Relaxed structures: Pmmn Cu3Sn(100) on P63/mmc Ti3AlC2(0001)

2 cells of Cu3Sn(100) on 6 of Ti3AlC2(0001), with [010] along [1-100]; the film is strained by −2.7% and −3.3% in the plane and +3.5% along its normal. The learned potential PET-MAD placed the film on the substrate, for up to three pairs of terminations. DFT then relaxed up to 6 Å on each side of the interface, with the rest of the substrate held and the rest of the film rigid, and the same atoms of each slab alone.

The interface (12 Al, 24 C, 36 Cu, 12 Sn and 36 Ti atoms), relaxed in r2SCAN+rVV10:
120
Lattice="0 5.3121 0 -9.2008 0 0 0 0 43.2" pbc="T T F"
Al -7.664 2.655 6.649
Al -4.597 2.655 6.649
Al -1.53 2.655 6.649
Al -9.197 5.311 6.649
Al -6.13 5.311 6.649
Al -3.063 5.311 6.649
Ti -6.135 1.77 8.888
Ti -3.068 1.77 8.888
Ti -0.001 1.77 8.888
Ti -7.669 4.426 8.888
Ti -4.602 4.426 8.888
Ti -1.535 4.426 8.888
C -7.668 0.884 9.976
C -4.601 0.884 9.976
C -1.534 0.884 9.976
C -6.135 3.54 9.976
C -3.068 3.54 9.976
C -0.001 3.54 9.976
Ti -6.136 0 11.257
Ti -3.069 0 11.257
Ti -0.002 0 11.257
Ti -7.669 2.656 11.257
Ti -4.602 2.656 11.257
Ti -1.535 2.656 11.257
C -6.134 1.771 12.545
C -3.067 1.771 12.545
C 0 1.771 12.545
C -7.667 4.427 12.545
C -4.6 4.427 12.545
C -1.534 4.427 12.545
Ti -7.667 0.885 13.624
Ti -4.6 0.885 13.624
Ti -1.534 0.885 13.624
Ti -6.134 3.541 13.624
Ti -3.067 3.541 13.624
Ti 0 3.541 13.624
Al -6.134 0 15.904
Al -3.067 0 15.904
Al 0 0 15.904
Al -7.667 2.656 15.904
Al -4.6 2.656 15.904
Al -1.534 2.656 15.904
Ti -7.667 0.885 18.185
Ti -4.6 0.885 18.185
Ti -1.534 0.885 18.185
Ti -6.134 3.541 18.185
Ti -3.067 3.541 18.185
Ti 0 3.541 18.185
C -6.133 1.773 19.259
C -3.066 1.772 19.258
C 0.001 1.773 19.258
C -7.666 4.43 19.258
C -4.601 4.429 19.258
C -1.533 4.427 19.257
Ti -9.196 0.003 20.546
Ti -6.131 0.006 20.542
Ti -3.07 0.001 20.547
Ti -7.669 2.658 20.545
Ti -4.595 2.659 20.544
Ti -1.532 2.655 20.537
C -1.53 0.881 21.821
C -9.187 3.54 21.84
C -3.076 3.543 21.843
C -6.13 3.55 21.822
C -7.676 0.896 21.859
C -4.587 0.889 21.857
Ti -6.128 1.79 22.88
Ti -3.031 1.785 22.904
Ti -0.035 1.788 22.915
Ti -7.637 4.428 22.898
Ti -4.627 4.428 22.914
Ti -1.528 4.405 22.871
Cu -1.625 3.026 25.144
Sn -6.186 0.286 25.248
Cu -6.244 3.053 25.211
Sn -1.604 0.484 25.285
Cu -8.341 1.767 25.338
Cu -4.031 1.8 25.29
Cu -8.618 4.294 25.28
Cu -3.747 4.301 25.337
Cu -9.163 0.387 27.526
Cu -4.567 0.392 27.512
Cu -6.944 1.69 27.519
Cu -2.403 1.716 27.495
Sn -0.069 3.021 27.534
Cu -6.999 4.385 27.491
Cu -2.349 4.4 27.524
Sn -4.672 3.071 27.559
Cu -3.856 1.725 29.75
Cu -6.301 3.049 29.737
Cu -1.696 3.048 29.723
Cu -8.459 4.37 29.746
Sn -6.17 0.395 29.754
Sn -1.568 0.391 29.761
Cu -8.47 1.726 29.752
Cu -3.868 4.375 29.757
Cu -9.165 0.394 31.986
Cu -4.565 0.394 31.986
Cu -6.997 1.716 31.972
Cu -2.396 1.716 31.972
Sn -4.684 3.05 31.952
Sn -0.084 3.05 31.952
Cu -6.997 4.383 31.971
Cu -2.397 4.383 31.971
Sn -6.202 0.394 34.157
Sn -1.602 0.394 34.157
Cu -8.493 1.775 34.182
Cu -3.893 1.775 34.182
Cu -6.245 3.05 34.172
Cu -1.645 3.05 34.172
Cu -8.493 4.325 34.181
Cu -3.893 4.325 34.181
Cu -9.194 0.394 36.303
Cu -4.593 0.394 36.303
Cu -6.981 1.727 36.304
Cu -2.381 1.727 36.304
Cu -6.982 4.373 36.303
Cu -2.382 4.373 36.303
Sn -4.672 3.052 36.645
Sn -0.072 3.052 36.645

The strained slab of Pmmn Cu3Sn(100) alone (36 Cu and 12 Sn atoms), relaxed in r2SCAN+rVV10:
48
Lattice="0 5.3121 0 -9.2008 0 0 0 0 25.6" pbc="T T F"
Sn -6.176 0.403 6.985
Sn -1.576 0.403 6.985
Cu -8.464 1.738 7.296
Cu -3.864 1.738 7.296
Cu -6.255 3.059 7.301
Cu -1.655 3.059 7.301
Cu -8.464 4.381 7.296
Cu -3.864 4.38 7.297
Cu -9.195 0.403 9.441
Cu -4.594 0.403 9.441
Cu -6.948 1.673 9.443
Cu -2.348 1.673 9.443
Sn -4.645 3.059 9.445
Sn -0.044 3.059 9.444
Cu -6.948 4.445 9.443
Cu -2.348 4.445 9.443
Sn -6.151 0.403 11.692
Sn -1.551 0.403 11.692
Cu -8.448 1.739 11.661
Cu -3.848 1.739 11.661
Cu -6.275 3.059 11.657
Cu -1.674 3.059 11.657
Cu -8.448 4.379 11.661
Cu -3.848 4.379 11.661
Cu -9.143 0.403 13.914
Cu -4.543 0.403 13.914
Cu -6.975 1.725 13.9
Cu -2.374 1.725 13.9
Sn -4.662 3.059 13.88
Sn -0.062 3.059 13.88
Cu -6.976 4.393 13.898
Cu -2.375 4.393 13.898
Sn -6.181 0.403 16.085
Sn -1.58 0.403 16.085
Cu -8.471 1.784 16.11
Cu -3.871 1.784 16.11
Cu -6.224 3.059 16.1
Cu -1.623 3.059 16.1
Cu -8.471 4.334 16.109
Cu -3.871 4.334 16.109
Cu -9.172 0.403 18.231
Cu -4.571 0.403 18.231
Cu -6.959 1.736 18.232
Cu -2.359 1.736 18.232
Cu -6.96 4.382 18.23
Cu -2.36 4.382 18.23
Sn -4.651 3.061 18.573
Sn -0.05 3.061 18.573

The interface (12 Al, 24 C, 36 Cu, 12 Sn and 36 Ti atoms), relaxed in r2SCAN+rVV10:
120
Lattice="0 5.3121 0 -9.2008 0 0 0 0 43.2" pbc="T T F"
Ti -7.669 0.886 6.726
Ti -4.602 0.886 6.726
Ti -1.535 0.886 6.726
Ti -6.135 3.542 6.726
Ti -3.068 3.542 6.726
Ti -0.001 3.542 6.726
C -6.134 1.771 7.765
C -3.067 1.771 7.765
C 0 1.771 7.765
C -7.668 4.427 7.765
C -4.601 4.427 7.765
C -1.534 4.427 7.765
Ti -6.136 0.001 9.083
Ti -3.069 0.001 9.083
Ti -0.002 0.001 9.083
Ti -7.669 2.657 9.083
Ti -4.602 2.657 9.083
Ti -1.535 2.657 9.083
C -7.666 0.886 10.361
C -4.599 0.886 10.361
C -1.532 0.886 10.361
C -9.2 3.542 10.361
C -6.133 3.542 10.361
C -3.066 3.542 10.361
Ti -6.134 1.771 11.433
Ti -3.067 1.771 11.433
Ti 0 1.771 11.433
Ti -7.667 4.427 11.433
Ti -4.6 4.427 11.433
Ti -1.534 4.427 11.433
Al -6.134 0 13.714
Al -3.067 0 13.714
Al 0 0 13.714
Al -7.667 2.656 13.714
Al -4.6 2.656 13.714
Al -1.534 2.656 13.714
Ti -6.134 1.771 15.994
Ti -3.067 1.771 15.994
Ti 0 1.771 15.994
Ti -7.667 4.427 15.994
Ti -4.6 4.427 15.994
Ti -1.534 4.427 15.994
C -7.667 0.885 17.073
C -4.6 0.885 17.073
C -1.534 0.885 17.073
C -6.134 3.541 17.073
C -3.067 3.541 17.073
C 0 3.541 17.073
Ti -3.064 0.006 18.36
Ti -0.006 0.003 18.363
Ti -7.667 2.656 18.358
Ti -4.603 2.653 18.355
Ti -1.533 2.653 18.362
Ti -6.135 5.309 18.356
C -6.134 1.775 19.642
C -7.659 4.42 19.642
C -4.611 4.424 19.635
C -3.059 1.762 19.654
C -0.018 1.765 19.655
C -1.531 4.445 19.651
Ti -7.669 0.882 20.701
Ti -4.613 0.875 20.717
Ti -9.19 3.542 20.714
Ti -6.125 3.531 20.744
Ti -3.076 3.553 20.685
Ti -1.543 0.887 20.783
Al -7.743 2.524 22.908
Al -4.295 2.491 22.881
Al -1.567 3.211 22.905
Al -6.212 0.059 22.957
Al -3.454 5.15 23.02
Al -8.886 5.182 22.985
Cu -7.689 0.912 24.963
Cu -3.143 3.601 25.011
Cu -7.726 3.726 25.09
Cu -0.953 4.848 25.112
Cu -3.137 0.902 25.247
Sn -0.802 2.157 25.299
Sn -5.5 2.309 25.329
Cu -5.438 4.965 25.274
Cu -8.386 2.276 27.447
Cu -1.598 3.583 27.428
Sn -8.487 4.938 27.392
Cu -1.606 0.913 27.476
Cu -6.21 0.954 27.489
Cu -3.76 2.241 27.456
Cu -6.221 3.607 27.48
Sn -3.887 4.882 27.453
Cu -7.696 0.933 29.677
Cu -3.089 0.917 29.662
Sn -5.391 2.272 29.692
Sn -0.797 2.263 29.684
Cu -7.696 3.611 29.651
Cu -3.078 3.594 29.685
Cu -5.52 4.926 29.66
Cu -0.902 4.918 29.651
Cu -6.226 0.943 31.894
Cu -1.625 0.943 31.894
Cu -8.393 2.265 31.909
Cu -3.793 2.265 31.909
Cu -6.225 3.587 31.895
Cu -1.624 3.587 31.895
Sn -8.512 4.921 31.875
Sn -3.912 4.921 31.875
Cu -7.721 0.884 34.104
Cu -3.121 0.884 34.104
Sn -5.43 2.265 34.08
Sn -0.83 2.265 34.08
Cu -7.721 3.646 34.105
Cu -3.121 3.646 34.105
Cu -5.473 4.922 34.095
Cu -0.873 4.922 34.095
Cu -6.21 0.932 36.226
Cu -1.61 0.932 36.226
Cu -8.421 2.266 36.226
Cu -3.821 2.266 36.226
Cu -6.209 3.598 36.227
Cu -1.609 3.598 36.227
Sn -8.501 4.923 36.568
Sn -3.9 4.923 36.568
